Orthorhombic Nb2WMo9 from first principles

This crystal was derived from NbMo3 (Immm; itself a constructed crystal) by replacing 33.3% of the Nb by W in an ordered pattern.

We optimised the atoms and lattice with plane-wave r2SCAN in our DFT code, keeping the symmetry. For comparison we relaxed it with the hybrid HSE06 (our DFT code), PBEsol (our DFT code) and the machine-learned potential PET-OMAD-S.

Computing times, on virtual CPUs of a shared AMD EPYC server
Method | k-points | One run
r2SCAN (our DFT code) | 7×7×7 | 1.7 min on 1 CPU
PBEsol (our DFT code) | 7×7×7 | 74 s on 1 CPU
r2SCAN-L (VASP) | 7×7×7 | not given
r2SCAN+SOC (our DFT code) | 7×7×7 | 77 s on 4 CPUs
HSE06 (our DFT code) | 7×7×7 | 53 s on 12 CPUs
PET-OMAD-S | n/a | 1 s on 1 CPU
One run is the wall time to compute the 12-atom cell from scratch, at fixed geometry with those k-points, plus any analysis of its bands, orbitals and charges, which differs between methods.

HSE06 tends to make a metal's bands too wide and its moments too large, so a GGA is often nearer to measurement. The density of states is a broadened average over interpolated bands, and can be 20% or more from the value at the Fermi level itself.

The crystal is orthorhombic (Immm). Its primitive cell in POSCAR format:
Nb2WMo9
1.0
0 4.4871 0
4.7626 -2.2436 4.4927
4.7626 -2.2436 -4.4927
W Nb Mo
1 2 9
Direct
0 0 0
0.3329 0.3329 0.3329
0.6671 0.6671 0.6671
0.3355 0.8355 0.8355
0.6645 0.1645 0.1645
0 0.5 0.5
0.5 0.7539 0.2461
0.8342 0.085 0.5833
0.1658 0.4167 0.915
0.8342 0.5833 0.085
0.1658 0.915 0.4167
0.5 0.2461 0.7539

Property | r2SCAN | HSE06 | PBEsol | PET-OMAD-S
Formation energy (eV/atom) | −0.064 | −0.070 | −0.063 | −0.054
Volume per atom (Å³) | 16.00 | 15.79 | 15.67 | 15.68
Bulk modulus (GPa) | n/a | n/a | 268 | 245
Density of states within 0.4 eV of E_F (states/eV per atom) | 0.53 | 0.43 | 0.56 | n/a
Shear modulus (GPa) | n/a | n/a | 123 | 88
Debye temperature from elasticity (K) | n/a | n/a | 447 | 379

It has no band gap in r2SCAN, and the states at the Fermi level are mainly Mo d. It has none in HSE06 either.

At 0 K, r2SCAN finds no imaginary vibration at the zone centre.